Relaxed structures: Zn0.5625Cd0.4375Se/Zn0.4375Cd0.5Mg0.0625Se on Zn0.625Cd0.375Se(001)

Each layer is strained to the substrate's lattice, and an alloy is one quasirandom cell.

Bulk Zn0.4375Cd0.5Mg0.0625Se, strained in its (001) plane (8 Cd, 1 Mg, 16 Se and 7 Zn atoms), relaxed in r2SCAN+rVV10:
32
Lattice="8.235 0 0 0 8.235 0 0 0 11.9833" pbc="T T T"
Zn 0.036 0.038 0.661
Cd 4.074 0.041 0.695
Cd 0.043 4.069 0.679
Cd 4.062 4.063 0.69
Se 6.293 0.009 2.091
Se 1.937 0.113 2.22
Se 6.172 4.125 2.249
Se 2.052 3.992 2.391
Zn 2.03 1.984 3.793
Cd 6.201 2.007 3.801
Cd 2.028 6.231 3.782
Cd 6.208 6.246 3.794
Se 4 1.931 5.253
Se 0.119 1.983 5.321
Se 4.116 6.288 5.385
Se 0.002 6.233 5.461
Zn 0.034 0.032 6.812
Zn 4.081 0.033 6.809
Mg 0.053 4.065 6.794
Cd 4.072 4.069 6.809
Se 6.176 0.126 8.121
Se 2.056 0.015 8.242
Se 6.243 4.011 8.287
Se 1.993 4.132 8.423
Zn 2.034 2.025 9.688
Zn 6.203 2.021 9.68
Zn 2.036 6.247 9.693
Cd 6.212 6.238 9.69
Se 4.12 2.046 10.986
Se 0.001 1.942 11.094
Se 4.007 6.178 11.116
Se 0.125 6.286 11.226

A superlattice of the two layers (25 Cd, 1 Mg, 48 Se and 22 Zn atoms), relaxed in r2SCAN:
96
Lattice="8.235 0 0 0 8.235 0 0 0 35.6147" pbc="T T T"
Zn 0.035 0.034 0.708
Zn 4.077 0.035 0.674
Cd 4.065 4.06 0.696
Zn 0.038 4.076 0.779
Se 6.162 0.045 1.959
Se 2.068 0.092 2.092
Se 6.259 4.103 2.141
Se 1.966 4.003 2.28
Zn 2.036 1.976 3.645
Cd 6.187 6.26 3.627
Cd 6.173 2.004 3.705
Cd 2.053 6.231 3.675
Se 3.978 1.939 5.137
Se 0.121 1.927 5.151
Se 4.134 6.281 5.265
Se 8.222 6.28 5.279
Zn 0.034 0.028 6.676
Zn 4.079 0.032 6.676
Cd 0.049 4.064 6.671
Cd 4.069 4.069 6.671
Se 6.182 0.122 7.973
Se 2.046 0.001 8.097
Se 6.177 4.001 8.212
Se 2.059 4.119 8.343
Zn 2.04 1.986 9.559
Zn 6.199 1.984 9.555
Zn 2.038 6.252 9.562
Cd 6.198 6.251 9.556
Se 4.121 1.926 10.867
Se 0.002 2.025 10.944
Se 4.001 6.291 10.992
Se 0.118 6.196 11.065
Zn 0.035 4.077 12.328
Zn 0.033 0.032 12.383
Zn 4.085 0.033 12.395
Cd 4.076 4.067 12.387
Se 6.183 8.227 13.67
Se 2.053 0.125 13.787
Se 6.308 4.133 13.761
Se 1.918 3.994 13.885
Zn 2.016 2.027 15.327
Cd 6.236 2.03 15.318
Cd 2.023 6.209 15.29
Cd 6.255 6.216 15.359
Se 4.015 2.073 16.715
Se 0.117 1.942 16.875
Se 4.114 6.153 16.858
Se 0.047 6.277 17.022
Zn 0.044 0.038 18.413
Cd 4.074 0.043 18.377
Cd 0.052 4.062 18.436
Cd 4.065 4.061 18.429
Se 6.28 0.048 19.797
Se 1.958 0.096 19.938
Se 6.172 4.114 19.977
Se 2.064 3.999 20.124
Zn 2.033 1.979 21.492
Cd 6.203 2.013 21.537
Cd 2.039 6.23 21.513
Cd 6.211 6.265 21.468
Se 3.993 1.933 22.953
Se 0.13 1.995 23.024
Se 8.227 6.236 23.149
Se 4.136 6.287 23.08
Zn 0.036 0.034 24.487
Zn 4.081 0.033 24.487
Mg 0.038 4.08 24.483
Cd 4.061 4.071 24.497
Se 6.176 0.128 25.783
Se 2.057 0.013 25.906
Se 6.234 4.01 25.963
Se 1.982 4.134 26.096
Zn 2.035 2.02 27.347
Zn 6.2 2.013 27.339
Cd 6.2 6.245 27.346
Zn 2.035 6.252 27.353
Se 4.119 2.028 28.638
Se 8.233 1.931 28.731
Se 4 6.199 28.771
Se 0.118 6.298 28.86
Zn 0.03 0.039 30.284
Cd 0.034 4.072 30.257
Cd 4.062 4.065 30.284
Cd 4.069 0.046 30.357
Se 6.303 8.227 31.722
Se 1.909 0.138 31.847
Se 6.174 4.139 31.822
Se 2.038 3.992 31.954
Cd 2.004 6.215 33.336
Zn 1.985 2.033 33.398
Cd 6.229 2.034 33.366
Cd 6.247 6.217 33.414
Se 4.005 1.937 34.766
Se 0.093 2.075 34.947
Se 4.098 6.276 34.906
Se 0.039 6.155 35.078
